Relaxed structures from a DFT study of these cases:
- GeH4 adsorbed on amorphous SiO2 with 4.1 OH per nm²
- the reaction O-H* + GeH4 → O-GeH3* + H2 on amorphous SiO2 with 4.1 OH per nm²
- the reaction GeH4 → GeH3* + H* (with the H going to the surface's O, opening one of the surface's Si-O bonds) on amorphous SiO2 with 4.1 OH per nm²

They can include metastable forms and reference structures, such as a clean host or a free molecule. Learned potentials proposed many of the starting structures, and made any amorphous part.

A slab (GeH16O60Si29), relaxed in r2SCAN+rVV10 with the first 34 atoms held:
106
Lattice="12.0481 0 0 -0.1842 12.0409 0 0 0 27.5" pbc="T T F"
H 6.495 8.504 6
H 1.397 2.37 6.221
H 5.891 4.253 6.189
H 11.44 11.547 6.236
O 0.269 11.59 6.618
O 0.771 2.226 6.933
O 8.161 3.645 7.092
H 10.634 4.226 7.212
Si 6.606 3.958 7.436
Si 6.571 8.685 7.449
Si 0.771 0.764 7.654
O 7.192 10.182 7.744
H 2.94 4.14 7.884
Si 9.444 3.98 8.027
O 5.941 2.668 8.148
O 7.549 7.546 8.092
O 5.076 8.57 8.086
O 2.237 0.405 8.21
O 6.488 5.182 8.481
O 9.145 0.083 8.704
O 11.695 0.874 8.784
O 9.067 5.368 8.81
O 3.884 10.753 8.875
O 9.703 2.679 8.951
Si 7.654 6.183 8.968
Si 7.948 10.878 9
Si 3.326 0.06 9.346
Si 10.2 1.178 9.301
Si 4.285 9.267 9.312
O 8.806 9.659 9.647
O 2.968 8.441 9.835
O 6.863 11.426 10.101
O 5.329 9.28 10.562
O 2.308 11.819 10.685
Si 3.02 4.3 9.328
O 3.027 5.895 9.454
O 4.471 1.163 9.659
Si 5.363 2.514 9.667
O 4.388 3.748 9.99
O 1.812 3.598 10.15
O 7.313 6.426 10.53
Si 2.853 7.019 10.571
O 6.527 2.609 10.809
O 10.341 1.094 10.903
Si 9.195 9.468 11.216
O 1.409 6.773 11.268
O 11.73 3.279 11.527
O 10.674 10.005 11.51
O 4.136 7.029 11.577
Si 1.298 3.316 11.663
O 8.998 7.956 11.713
Si 7.103 11.485 11.703
O 9.039 3.181 11.754
Si 10.454 2.373 11.902
Si 4.963 8.399 11.913
Si 7.614 2.435 11.998
Si 7.655 7.074 11.964
Si 2.003 0.282 12.14
O 7.952 0.856 12.074
O 8.172 10.355 12.105
O 1.947 1.918 12.211
O 0.323 11.795 12.373
O 6.409 7.99 12.498
O 1.691 4.571 12.644
Si 1.169 6.124 12.745
O 5.852 11.306 12.711
Si 11.413 10.589 12.823
O 3.974 9.258 12.856
O 7.94 6.011 13.135
O 11.709 6.152 13.335
O 2.757 11.62 13.265
O 10.716 1.853 13.398
O 0.214 9.337 13.383
O 7.145 2.779 13.517
O 1.959 7.187 13.7
O 10.339 11.255 13.873
Si 3.356 10.271 13.958
H 4.293 3.3 14.131
Si 1.154 8.451 14.374
H 7.982 10.304 14.4
Si 5.948 11.248 14.358
Si 10.336 0.723 14.484
Si 8.275 6.342 14.709
O 9.699 7.133 14.736
Si 7.387 1.847 14.84
O 7.129 10.247 14.847
O 6.249 0.714 14.911
O 8.806 1.073 14.909
Si 11.205 6.561 14.858
O 2.276 9.493 14.884
O 4.56 10.691 14.938
H 6.991 8.14 15.199
H 2.455 2.067 15.29
Ge 3.437 3.223 15.384
O 7.11 7.205 15.408
O 0.142 7.745 15.421
O 8.557 4.98 15.527
H 2.711 4.534 15.625
O 11.329 0.783 15.754
H 7.89 4.324 15.802
O 11.285 5.283 15.84
H 10.407 4.898 15.993
H 11.428 1.611 16.228
O 7.215 2.803 16.151
H 6.329 2.817 16.534
H 4.355 2.96 16.584
